Relaxed structures from a DFT study of interstitial F at the coherent twin boundary on (111) in Cu (Fm-3m)

They can include metastable forms and reference structures, such as a clean host or a free molecule. Learned potentials proposed many of the starting structures, and made any amorphous part.

A guest at one site (Cu192F), relaxed in r2SCAN:
193
Lattice="7.5852 -4.3793 0 0 8.7586 0 0 0 33.0426" pbc="T T T"
Cu 5.05 -2.915 2.011
Cu 7.583 -2.92 1.995
Cu 3.79 -0.731 2.008
Cu 6.312 -0.729 2.011
Cu 2.531 1.459 1.995
Cu 5.064 1.464 2.011
Cu 1.265 3.644 2.008
Cu 3.802 3.65 2.011
Cu 6.324 3.649 2.008
Cu 0.003 5.827 2.011
Cu 2.526 5.827 2.011
Cu 1.265 8.023 1.995
Cu 6.3 -3.629 4.046
Cu 7.556 -1.455 4.046
Cu 1.265 0.728 4.045
Cu 3.814 0.75 4.046
Cu 2.559 2.925 4.046
Cu 0.009 7.267 4.046
Cu 2.52 7.267 4.046
Cu 5.042 -1.453 4.087
Cu 6.321 0.728 4.083
Cu 5.073 2.926 4.087
Cu 1.265 5.089 4.087
Cu 3.793 5.107 4.083
Cu 2.662 -0.079 5.992
Cu 1.265 2.342 5.992
Cu 7.452 4.3 5.992
Cu 6.317 -2.189 6.167
Cu 5.076 0.003 6.167
Cu 7.572 0.012 6.167
Cu 3.798 2.19 6.167
Cu 6.316 2.169 6.167
Cu 2.543 4.391 6.167
Cu 5.038 4.383 6.167
Cu 3.798 6.548 6.167
Cu 1.265 6.561 6.167
F 1.265 0.728 7.331
Cu 3.785 -0.727 8.253
Cu 6.286 -0.7 8.257
Cu 7.576 1.411 8.257
Cu 5.102 1.473 8.257
Cu 1.265 3.639 8.253
Cu 3.829 3.679 8.257
Cu 6.329 3.652 8.253
Cu 2.538 5.791 8.257
Cu 5.012 5.852 8.257
Cu 7.39 -2.809 8.455
Cu 2.724 1.571 8.455
Cu 1.265 7.801 8.455
Cu 5.038 0.017 10.341
Cu 7.579 -0.028 10.341
Cu 6.347 2.195 10.341
Cu 2.535 4.351 10.341
Cu 5.076 4.396 10.341
Cu 3.767 6.574 10.341
Cu 6.268 -2.161 10.42
Cu 2.53 -0.003 10.393
Cu 1.265 2.189 10.393
Cu 3.846 2.218 10.42
Cu 7.584 4.376 10.393
Cu 1.265 6.505 10.42
Cu 6.319 -3.647 12.439
Cu 5.037 -1.45 12.426
Cu 7.58 -1.462 12.439
Cu 1.265 0.728 12.443
Cu 3.796 0.733 12.439
Cu 6.321 0.728 12.401
Cu 2.534 2.917 12.439
Cu 5.078 2.929 12.426
Cu 1.265 5.083 12.426
Cu 3.793 5.107 12.401
Cu 0.003 7.292 12.439
Cu 2.526 7.292 12.439
Cu 3.79 -0.73 14.49
Cu 6.316 -0.729 14.48
Cu -0.001 1.458 14.493
Cu 2.53 1.458 14.493
Cu 5.063 1.46 14.48
Cu 1.265 3.643 14.49
Cu 6.325 3.649 14.49
Cu 3.798 3.651 14.48
Cu 0 5.83 14.48
Cu 2.529 5.83 14.48
Cu 5.051 5.839 14.48
Cu 1.265 8.025 14.493
Cu 6.319 -2.191 16.539
Cu 2.529 -0.003 16.546
Cu 5.056 0 16.54
Cu 7.584 -0.005 16.54
Cu 1.265 2.187 16.546
Cu 3.795 2.188 16.539
Cu 6.324 2.187 16.54
Cu 2.53 4.375 16.54
Cu 5.058 4.379 16.54
Cu 1.265 6.564 16.539
Cu 3.79 6.566 16.54
Cu 0 8.756 16.546
Cu 5.056 -1.462 18.595
Cu 7.584 -1.463 18.597
Cu 1.265 0.727 18.599
Cu 3.793 0.728 18.597
Cu 6.321 0.727 18.596
Cu 2.53 2.917 18.597
Cu 5.058 2.917 18.595
Cu 1.265 5.105 18.595
Cu 3.793 5.106 18.596
Cu 6.321 5.107 18.597
Cu 0.001 7.295 18.597
Cu 2.528 7.295 18.597
Cu 3.793 -0.733 20.652
Cu 6.321 -0.733 20.652
Cu 0 1.457 20.653
Cu 2.529 1.457 20.653
Cu 5.057 1.457 20.652
Cu 1.265 3.646 20.652
Cu 3.793 3.646 20.652
Cu 6.321 3.646 20.652
Cu 0.001 5.836 20.652
Cu 2.528 5.836 20.652
Cu 5.057 5.836 20.652
Cu 1.265 8.026 20.653
Cu 6.321 -2.193 22.707
Cu 2.529 -0.003 22.708
Cu 5.057 -0.003 22.707
Cu 1.265 2.187 22.708
Cu 3.793 2.187 22.707
Cu 6.321 2.186 22.707
Cu 0 4.376 22.707
Cu 2.529 4.376 22.707
Cu 5.057 4.376 22.707
Cu 1.265 6.565 22.707
Cu 3.793 6.566 22.707
Cu 0 8.755 22.708
Cu 5.057 -1.463 24.767
Cu 1.265 0.727 24.767
Cu 3.793 0.727 24.767
Cu 6.321 0.727 24.767
Cu 0 2.917 24.767
Cu 2.529 2.917 24.767
Cu 5.057 2.916 24.767
Cu 1.265 5.106 24.767
Cu 3.793 5.106 24.767
Cu 6.321 5.106 24.767
Cu 0 7.295 24.767
Cu 2.529 7.295 24.767
Cu 6.321 -2.192 26.827
Cu 2.529 -0.003 26.828
Cu 5.057 -0.003 26.827
Cu 1.265 2.187 26.828
Cu 3.794 2.187 26.827
Cu 6.321 2.187 26.827
Cu 0 4.376 26.827
Cu 2.529 4.376 26.827
Cu 5.057 4.376 26.827
Cu 1.265 6.565 26.827
Cu 3.793 6.566 26.827
Cu 0 8.755 26.828
Cu 3.793 -0.733 28.882
Cu 6.321 -0.733 28.882
Cu 0 1.457 28.881
Cu 2.529 1.457 28.881
Cu 5.057 1.457 28.882
Cu 1.265 3.647 28.882
Cu 3.793 3.646 28.882
Cu 6.321 3.646 28.882
Cu 0.001 5.836 28.882
Cu 2.528 5.836 28.882
Cu 5.057 5.836 28.882
Cu 1.265 8.025 28.881
Cu 5.056 -1.462 30.939
Cu 1.265 0.727 30.934
Cu 3.793 0.728 30.937
Cu 6.321 0.727 30.938
Cu -0.001 2.917 30.937
Cu 2.53 2.917 30.937
Cu 5.059 2.918 30.939
Cu 1.265 5.105 30.939
Cu 3.793 5.106 30.938
Cu 6.321 5.107 30.937
Cu 0.001 7.295 30.937
Cu 2.528 7.295 30.937
Cu 6.317 -2.19 32.993
Cu 2.528 -0.002 32.989
Cu 5.056 -0.001 32.995
Cu 1.265 2.187 32.989
Cu 3.797 2.189 32.993
Cu 6.323 2.187 32.995
Cu -0.001 4.375 32.995
Cu 2.53 4.375 32.995
Cu 5.058 4.379 32.995
Cu 1.265 6.562 32.993
Cu 3.791 6.567 32.995
Cu 0.001 8.756 32.989

A guest at one site (Cu192F), relaxed in r2SCAN:
193
Lattice="7.5852 -4.3793 0 0 8.7586 0 0 0 33.0426" pbc="T T T"
Cu 7.583 -4.377 0.026
Cu 3.795 -2.189 0.015
Cu 6.323 -2.188 0.022
Cu 2.53 0.002 0.026
Cu 5.06 0.002 0.015
Cu 7.584 0.007 0.015
Cu 1.264 2.195 0.026
Cu 3.79 2.192 0.022
Cu 6.317 2.191 0.015
Cu 2.528 4.386 0.015
Cu 5.053 4.381 0.015
Cu 1.264 6.575 0.022
Cu 5.056 -2.917 2.073
Cu 1.264 -0.727 2.078
Cu 3.794 -0.728 2.073
Cu 6.321 -0.726 2.073
Cu -0.001 1.463 2.078
Cu 2.528 1.463 2.078
Cu 5.056 1.462 2.073
Cu 7.584 1.464 2.073
Cu 1.264 3.655 2.073
Cu 3.791 3.653 2.073
Cu 6.318 3.652 2.073
Cu 2.529 5.843 2.073
Cu 6.32 -3.647 4.129
Cu 2.529 -1.457 4.129
Cu 5.057 -1.457 4.129
Cu 1.264 0.733 4.13
Cu 3.793 0.732 4.129
Cu 6.32 0.733 4.129
Cu 0 2.924 4.129
Cu 2.527 2.924 4.129
Cu 5.055 2.922 4.129
Cu 7.583 2.923 4.129
Cu 1.264 5.113 4.129
Cu 3.792 5.112 4.129
Cu 7.584 -4.376 6.183
Cu 3.792 -2.186 6.183
Cu 6.32 -2.186 6.183
Cu 2.528 0.003 6.183
Cu 5.056 0.003 6.183
Cu 1.264 2.193 6.183
Cu 3.792 2.193 6.183
Cu 6.32 2.193 6.183
Cu 0 4.383 6.183
Cu 2.528 4.383 6.183
Cu 5.056 4.382 6.183
Cu 1.264 6.572 6.183
Cu 5.056 -2.916 8.243
Cu 7.584 -2.916 8.242
Cu 1.264 -0.727 8.242
Cu 3.793 -0.727 8.243
Cu 6.32 -0.726 8.243
Cu 2.528 1.463 8.242
Cu 5.056 1.463 8.243
Cu 7.584 1.463 8.243
Cu 1.264 3.654 8.243
Cu 3.792 3.653 8.243
Cu 6.32 3.652 8.243
Cu 2.528 5.842 8.243
Cu 7.584 -4.376 10.301
Cu 3.792 -2.186 10.303
Cu 6.32 -2.186 10.303
Cu 2.528 0.003 10.301
Cu 5.056 0.003 10.303
Cu 1.264 2.193 10.301
Cu 3.792 2.193 10.303
Cu 6.32 2.193 10.303
Cu 0 4.383 10.303
Cu 2.528 4.383 10.303
Cu 5.056 4.382 10.303
Cu 1.264 6.572 10.303
Cu 6.32 -3.647 12.356
Cu 2.529 -1.456 12.356
Cu 5.057 -1.457 12.358
Cu 1.264 0.733 12.352
Cu 3.792 0.732 12.356
Cu 6.32 0.733 12.357
Cu 0 2.924 12.356
Cu 2.527 2.924 12.356
Cu 5.055 2.922 12.358
Cu 7.583 2.923 12.356
Cu 1.264 5.113 12.358
Cu 3.792 5.112 12.357
Cu 5.057 -2.918 14.412
Cu 1.264 -0.726 14.406
Cu 3.794 -0.728 14.414
Cu 6.323 -0.726 14.412
Cu 0 1.462 14.406
Cu 2.527 1.462 14.406
Cu 5.055 1.461 14.412
Cu 7.583 1.465 14.412
Cu 1.264 3.655 14.414
Cu 3.79 3.653 14.412
Cu 6.318 3.651 14.414
Cu 2.529 5.844 14.412
Cu 7.584 -4.376 16.461
Cu 3.797 -2.19 16.471
Cu 6.325 -2.189 16.461
Cu 2.528 0.003 16.461
Cu 5.062 0.001 16.471
Cu 7.584 0.01 16.471
Cu 1.264 2.193 16.461
Cu 3.787 2.19 16.461
Cu 6.315 2.189 16.471
Cu 2.528 4.389 16.471
Cu 5.05 4.38 16.471
Cu 1.264 6.578 16.461
Cu 2.535 -1.456 18.512
Cu 5.081 -1.471 18.521
Cu 1.264 0.733 18.515
Cu 3.795 0.727 18.512
Cu 0.003 2.929 18.512
Cu 2.524 2.929 18.512
Cu 5.031 2.908 18.521
Cu 7.578 2.923 18.512
Cu 1.264 5.141 18.521
Cu 6.317 5.106 18.512
Cu 6.32 0.733 18.552
Cu 3.792 5.112 18.552
Cu 3.854 -0.762 20.521
Cu 6.258 3.617 20.521
Cu 1.264 3.724 20.521
Cu 7.582 -2.915 20.561
Cu 1.264 -0.73 20.561
Cu 6.353 -0.734 20.612
Cu 5.034 1.439 20.612
Cu 2.531 1.465 20.561
Cu 7.575 1.495 20.612
Cu 3.76 3.645 20.612
Cu 5.079 5.818 20.612
Cu 2.537 5.874 20.612
Cu 2.796 -0.152 22.521
Cu 1.264 2.503 22.521
Cu 7.316 4.227 22.521
Cu 6.334 -2.194 22.687
Cu 5.127 -0.02 22.699
Cu 7.569 0.076 22.699
Cu 6.265 2.143 22.699
Cu 3.778 2.185 22.687
Cu 4.985 4.359 22.699
Cu 2.543 4.455 22.699
Cu 3.847 6.523 22.699
Cu 1.264 6.588 22.687
F 1.264 0.733 23.301
Cu 2.553 -1.467 24.799
Cu 5.075 -1.468 24.781
Cu 3.814 0.716 24.799
Cu 6.32 0.733 24.801
Cu 5.037 2.912 24.781
Cu 7.559 2.912 24.799
Cu 0.003 2.95 24.799
Cu 2.524 2.95 24.799
Cu 1.264 5.135 24.781
Cu 3.792 5.112 24.801
Cu 6.298 5.096 24.799
Cu 1.264 0.733 25.218
Cu 3.817 -2.195 26.873
Cu 6.343 -2.199 26.858
Cu 5.076 -0.014 26.873
Cu 3.769 2.18 26.858
Cu 6.295 2.184 26.873
Cu 0.005 4.409 26.873
Cu 2.523 4.409 26.873
Cu 5.036 4.365 26.873
Cu 1.264 6.598 26.858
Cu 2.588 -0.031 26.976
Cu 1.264 2.262 26.976
Cu 7.525 4.348 26.976
Cu 5.068 -2.926 28.931
Cu 6.335 -0.732 28.931
Cu 5.045 1.453 28.931
Cu 7.582 1.478 28.931
Cu 3.778 3.648 28.931
Cu 2.53 5.857 28.931
Cu 7.582 -2.915 28.977
Cu 1.264 -0.73 28.977
Cu 3.816 -0.74 28.97
Cu 2.531 1.465 28.977
Cu 6.297 3.639 28.97
Cu 1.264 3.68 28.97
Cu 2.533 -1.457 31.013
Cu 5.068 -1.463 31.003
Cu 1.264 0.733 31.023
Cu 3.795 0.729 31.013
Cu 6.32 0.733 30.988
Cu 0.001 2.927 31.013
Cu 2.526 2.927 31.013
Cu 5.045 2.916 31.003
Cu 7.58 2.922 31.013
Cu 1.264 5.126 31.003
Cu 3.792 5.112 30.988
Cu 6.318 5.108 31.013

A guest at one site (Cu192F), relaxed in r2SCAN:
193
Lattice="7.5852 -4.3793 0 0 8.7586 0 0 0 33.0426" pbc="T T T"
Cu 7.526 -2.887 1.927
Cu 2.588 1.492 1.927
Cu 1.264 7.958 1.927
Cu 5.039 -2.908 2.026
Cu 3.779 -0.723 2.036
Cu 6.301 -0.722 2.026
Cu 5.075 1.471 2.026
Cu 1.264 3.631 2.036
Cu 3.813 3.657 2.026
Cu 6.335 3.656 2.036
Cu 0.002 5.815 2.026
Cu 2.527 5.815 2.026
Cu 1.264 0.728 3.686
Cu 5.061 -1.464 4.114
Cu 7.575 -1.443 4.096
Cu 3.814 0.728 4.096
Cu 6.321 0.728 4.093
Cu 2.539 2.936 4.096
Cu 5.053 2.915 4.114
Cu 7.574 2.9 4.096
Cu 1.264 5.112 4.114
Cu 3.793 5.107 4.093
Cu 6.3 5.107 4.096
Cu 2.54 7.279 4.096
F 1.264 0.728 5.605
Cu 6.329 -2.196 6.205
Cu 5.129 -0.023 6.192
Cu 7.567 0.071 6.192
Cu 6.267 2.136 6.192
Cu 3.785 2.183 6.205
Cu 4.985 4.357 6.192
Cu 2.547 4.451 6.192
Cu 3.847 6.515 6.192
Cu 1.264 6.577 6.205
Cu 2.804 -0.161 6.359
Cu 1.264 2.506 6.359
Cu 7.31 4.219 6.359
Cu 7.584 -2.92 8.323
Cu 6.351 -0.735 8.288
Cu 5.039 1.434 8.288
Cu 2.531 1.459 8.323
Cu 7.574 1.486 8.288
Cu 3.763 3.644 8.288
Cu 5.075 5.813 8.288
Cu 2.54 5.865 8.288
Cu 1.264 8.025 8.323
Cu 3.854 -0.767 8.369
Cu 6.26 3.613 8.369
Cu 1.264 3.718 8.369
Cu 6.314 -2.187 10.368
Cu 2.532 -0.003 10.372
Cu 5.069 -0.001 10.384
Cu 7.579 0.008 10.384
Cu 1.264 2.191 10.372
Cu 3.8 2.192 10.368
Cu 6.316 2.178 10.384
Cu 2.535 4.387 10.384
Cu 5.045 4.378 10.384
Cu 7.582 4.376 10.372
Cu 1.264 6.559 10.368
Cu 3.798 6.557 10.384
Cu 6.322 -3.65 12.426
Cu 5.058 -1.462 12.436
Cu 1.264 0.728 12.425
Cu 3.792 0.729 12.426
Cu 6.321 0.728 12.441
Cu -0.001 2.917 12.426
Cu 2.53 2.917 12.426
Cu 5.056 2.917 12.436
Cu 1.264 5.108 12.436
Cu 3.793 5.107 12.441
Cu 0.002 7.297 12.426
Cu 2.527 7.297 12.426
Cu 1.264 -0.731 14.483
Cu 3.792 -0.731 14.484
Cu 6.323 -0.733 14.488
Cu 0.001 1.458 14.483
Cu 2.528 1.458 14.483
Cu 5.055 1.457 14.488
Cu 1.264 3.647 14.484
Cu 3.791 3.646 14.488
Cu 6.322 3.648 14.484
Cu 0.001 5.839 14.488
Cu 2.528 5.839 14.488
Cu 5.059 5.836 14.488
Cu 3.794 -2.191 16.541
Cu 6.323 -2.192 16.542
Cu 2.529 -0.002 16.54
Cu 5.057 -0.003 16.541
Cu 1.264 2.188 16.54
Cu 3.792 2.187 16.542
Cu 6.32 2.188 16.541
Cu 0.001 4.378 16.541
Cu 2.528 4.378 16.541
Cu 5.057 4.376 16.541
Cu 1.264 6.569 16.542
Cu 0 8.757 16.54
Cu 5.058 -1.462 18.596
Cu 1.264 0.728 18.594
Cu 3.793 0.728 18.596
Cu 6.321 0.728 18.596
Cu 0.001 2.918 18.596
Cu 2.528 2.918 18.596
Cu 5.056 2.917 18.596
Cu 1.264 5.108 18.596
Cu 3.793 5.107 18.596
Cu 6.321 5.107 18.596
Cu 0 7.297 18.596
Cu 2.529 7.297 18.596
Cu 3.794 -0.732 20.651
Cu 6.321 -0.731 20.651
Cu 0 1.458 20.65
Cu 2.529 1.458 20.65
Cu 5.057 1.458 20.651
Cu 1.264 3.649 20.651
Cu 3.793 3.648 20.651
Cu 6.32 3.647 20.651
Cu 0 5.837 20.651
Cu 2.529 5.837 20.651
Cu 5.057 5.837 20.651
Cu 1.264 8.026 20.65
Cu 6.321 -2.191 22.705
Cu 2.529 -0.002 22.704
Cu 5.057 -0.002 22.705
Cu 1.264 2.188 22.704
Cu 3.794 2.188 22.705
Cu 6.321 2.188 22.705
Cu 0 4.378 22.705
Cu 2.529 4.378 22.705
Cu 5.057 4.378 22.705
Cu 1.264 6.566 22.705
Cu 3.793 6.567 22.705
Cu 0 8.757 22.704
Cu 5.057 -1.461 24.765
Cu 1.264 0.728 24.763
Cu 3.793 0.729 24.764
Cu 6.321 0.728 24.765
Cu -0.001 2.918 24.764
Cu 2.53 2.918 24.764
Cu 5.058 2.918 24.765
Cu 1.264 5.107 24.765
Cu 3.793 5.107 24.765
Cu 6.321 5.108 24.764
Cu 0.001 7.296 24.764
Cu 2.528 7.296 24.764
Cu 6.32 -2.19 26.825
Cu 2.529 -0.002 26.82
Cu 5.057 -0.001 26.825
Cu 1.264 2.188 26.82
Cu 3.795 2.189 26.825
Cu 6.322 2.188 26.825
Cu 0 4.377 26.825
Cu 2.529 4.377 26.825
Cu 5.057 4.378 26.825
Cu 1.264 6.565 26.825
Cu 3.792 6.567 26.825
Cu 0 8.757 26.82
Cu 7.584 -2.921 28.872
Cu 3.79 -0.73 28.876
Cu 6.318 -0.73 28.882
Cu 2.53 1.459 28.872
Cu 5.06 1.46 28.882
Cu 1.264 3.645 28.876
Cu 3.796 3.649 28.882
Cu 6.324 3.649 28.876
Cu 0 5.834 28.882
Cu 2.529 5.834 28.882
Cu 5.054 5.839 28.882
Cu 1.264 8.025 28.872
Cu 6.319 -3.647 30.929
Cu 5.045 -1.455 30.937
Cu 7.581 -1.462 30.929
Cu 1.264 0.728 30.92
Cu 3.795 0.732 30.929
Cu 6.321 0.728 30.949
Cu 2.534 2.918 30.929
Cu 5.069 2.925 30.937
Cu 1.264 5.094 30.937
Cu 3.793 5.107 30.949
Cu 0.003 7.293 30.929
Cu 2.526 7.293 30.929
Cu 6.297 -2.178 32.973
Cu 2.532 -0.003 32.966
Cu 5.047 0.008 33.007
Cu 7.582 -0.015 33.007
Cu 1.264 2.191 32.966
Cu 3.817 2.202 32.973
Cu 6.334 2.192 33.007
Cu 2.532 4.364 33.007
Cu 5.067 4.387 33.007
Cu 7.583 4.376 32.966
Cu 1.264 6.54 32.973
Cu 3.78 6.571 33.007

A guest at one site (Cu192F), relaxed in r2SCAN:
193
Lattice="7.5852 -4.3793 0 0 8.7586 0 0 0 33.0426" pbc="T T T"
Cu 3.792 -2.189 0.015
Cu 6.32 -2.189 0.015
Cu 0 0.001 0.015
Cu 2.528 0.001 0.015
Cu 5.056 0.001 0.015
Cu 1.264 2.19 0.015
Cu 3.793 2.19 0.015
Cu 6.321 2.19 0.015
Cu 0 4.38 0.015
Cu 2.528 4.38 0.015
Cu 5.057 4.38 0.015
Cu 1.264 6.569 0.015
Cu 5.056 -2.918 2.07
Cu 1.264 -0.73 2.07
Cu 3.792 -0.729 2.07
Cu 6.32 -0.729 2.07
Cu -0.001 1.461 2.07
Cu 2.529 1.461 2.07
Cu 5.057 1.461 2.07
Cu 6.321 3.65 2.07
Cu 1.264 3.65 2.07
Cu 3.793 3.65 2.07
Cu 0 5.839 2.07
Cu 2.528 5.839 2.07
Cu 6.32 -3.649 4.124
Cu 2.529 -1.46 4.124
Cu 5.056 -1.459 4.125
Cu 1.264 0.73 4.124
Cu 3.793 0.73 4.124
Cu 6.321 0.73 4.125
Cu -0.001 2.921 4.124
Cu 2.528 2.921 4.124
Cu 5.057 2.92 4.125
Cu 1.264 5.11 4.125
Cu 3.792 5.11 4.125
Cu -0.001 7.299 4.124
Cu 7.584 -4.379 6.178
Cu 3.793 -2.189 6.179
Cu 6.32 -2.188 6.179
Cu 2.529 0 6.178
Cu 5.057 0 6.179
Cu 1.264 2.191 6.178
Cu 3.793 2.191 6.179
Cu 6.321 2.19 6.179
Cu 0 4.38 6.179
Cu 2.528 4.38 6.179
Cu 5.056 4.38 6.179
Cu 1.264 6.568 6.179
Cu 5.057 -2.92 8.24
Cu 1.264 -0.729 8.234
Cu 3.794 -0.73 8.239
Cu 6.322 -0.729 8.24
Cu 0 1.46 8.234
Cu 2.528 1.46 8.234
Cu 5.056 1.46 8.24
Cu 6.319 3.649 8.239
Cu 1.264 3.652 8.239
Cu 3.792 3.65 8.24
Cu -0.001 5.84 8.24
Cu 2.529 5.84 8.24
Cu 3.795 -2.191 10.301
Cu 6.323 -2.191 10.296
Cu 2.529 0 10.292
Cu 5.06 -0.001 10.301
Cu 1.264 2.192 10.292
Cu 3.79 2.189 10.296
Cu 6.318 2.188 10.301
Cu 0 4.383 10.301
Cu 2.528 4.383 10.301
Cu 5.054 4.378 10.301
Cu 7.584 4.379 10.292
Cu 1.264 6.573 10.296
Cu 2.533 -1.459 12.347
Cu 1.264 0.73 12.338
Cu 3.795 0.726 12.347
Cu 0.002 2.924 12.347
Cu 2.526 2.924 12.347
Cu 7.58 2.92 12.347
Cu 6.319 5.106 12.347
Cu 5.068 -1.466 12.355
Cu 6.321 0.73 12.367
Cu 5.045 2.914 12.355
Cu 1.264 5.123 12.355
Cu 3.792 5.11 12.367
Cu 7.582 -2.917 14.384
Cu 3.816 -0.743 14.39
Cu 6.334 -0.733 14.424
Cu 2.531 1.462 14.384
Cu 5.047 1.451 14.424
Cu 7.582 1.474 14.424
Cu 3.779 3.646 14.424
Cu 6.297 3.636 14.39
Cu 1.264 3.677 14.39
Cu 5.067 5.83 14.424
Cu 2.531 5.853 14.424
Cu 1.264 8.026 14.384
Cu 2.588 -0.034 16.386
Cu 1.264 2.259 16.386
Cu 7.525 4.345 16.386
Cu 3.813 -2.199 16.485
Cu 6.335 -2.197 16.494
Cu 5.075 -0.012 16.485
Cu 3.778 2.182 16.494
Cu 6.301 2.181 16.485
Cu 0.002 4.402 16.485
Cu 2.526 4.402 16.485
Cu 5.038 4.367 16.485
Cu 1.264 6.586 16.494
Cu 1.264 0.73 18.143
Cu 5.051 -1.456 18.572
Cu 7.573 -1.442 18.554
Cu 3.813 0.732 18.554
Cu 6.321 0.73 18.551
Cu 2.54 2.938 18.554
Cu 5.062 2.923 18.572
Cu 7.576 2.901 18.554
Cu 1.264 5.104 18.572
Cu 3.792 5.11 18.551
Cu 6.3 5.111 18.554
Cu 2.537 7.281 18.554
F 1.264 0.73 20.06
Cu 3.783 -0.724 20.664
Cu 6.267 -0.678 20.65
Cu 7.568 1.388 20.65
Cu 5.128 1.482 20.65
Cu 1.264 3.639 20.664
Cu 3.846 3.701 20.65
Cu 6.33 3.655 20.664
Cu 2.545 5.767 20.65
Cu 4.985 5.861 20.65
Cu 7.313 -2.762 20.824
Cu 2.801 1.618 20.824
Cu 1.264 7.715 20.824
Cu 5.035 0.024 22.739
Cu 7.575 -0.03 22.739
Cu 6.352 2.197 22.739
Cu 2.538 4.35 22.739
Cu 5.078 4.404 22.739
Cu 3.761 6.576 22.739
Cu 6.259 -2.154 22.827
Cu 2.532 -0.001 22.785
Cu 1.264 2.194 22.785
Cu 3.854 2.226 22.827
Cu 7.581 4.378 22.785
Cu 1.264 6.499 22.827
Cu 6.318 -3.643 24.841
Cu 7.579 -1.459 24.841
Cu 5.035 -1.447 24.834
Cu 1.264 0.73 24.834
Cu 3.795 0.736 24.841
Cu 6.321 0.73 24.807
Cu 2.535 2.92 24.841
Cu 5.078 2.933 24.834
Cu 1.264 5.085 24.834
Cu 3.792 5.11 24.807
Cu 0.003 7.294 24.841
Cu 2.525 7.294 24.841
Cu 6.318 -2.187 26.895
Cu 2.529 0 26.894
Cu 5.059 0.003 26.892
Cu 7.582 0.002 26.892
Cu 1.264 2.192 26.894
Cu 3.795 2.192 26.895
Cu 6.321 2.187 26.892
Cu 2.531 4.381 26.892
Cu 5.054 4.382 26.892
Cu 7.584 4.379 26.894
Cu 1.264 6.566 26.895
Cu 3.792 6.566 26.892
Cu 5.057 -2.92 28.948
Cu 1.264 -0.73 28.947
Cu 3.793 -0.73 28.947
Cu 6.322 -0.729 28.948
Cu 0 1.46 28.947
Cu 2.528 1.46 28.947
Cu 5.056 1.46 28.948
Cu 3.792 3.65 28.948
Cu 6.32 3.65 28.947
Cu 1.264 3.651 28.947
Cu -0.001 5.84 28.948
Cu 2.529 5.84 28.948
Cu 6.321 -3.649 31.003
Cu 2.528 -1.459 31.003
Cu 5.057 -1.459 31.002
Cu 1.264 0.73 31.002
Cu 3.792 0.73 31.003
Cu 6.321 0.73 31.003
Cu 0 2.92 31.003
Cu 2.528 2.92 31.003
Cu 5.057 2.92 31.002
Cu 1.264 5.11 31.002
Cu 3.792 5.11 31.003
Cu 0 7.3 31.003
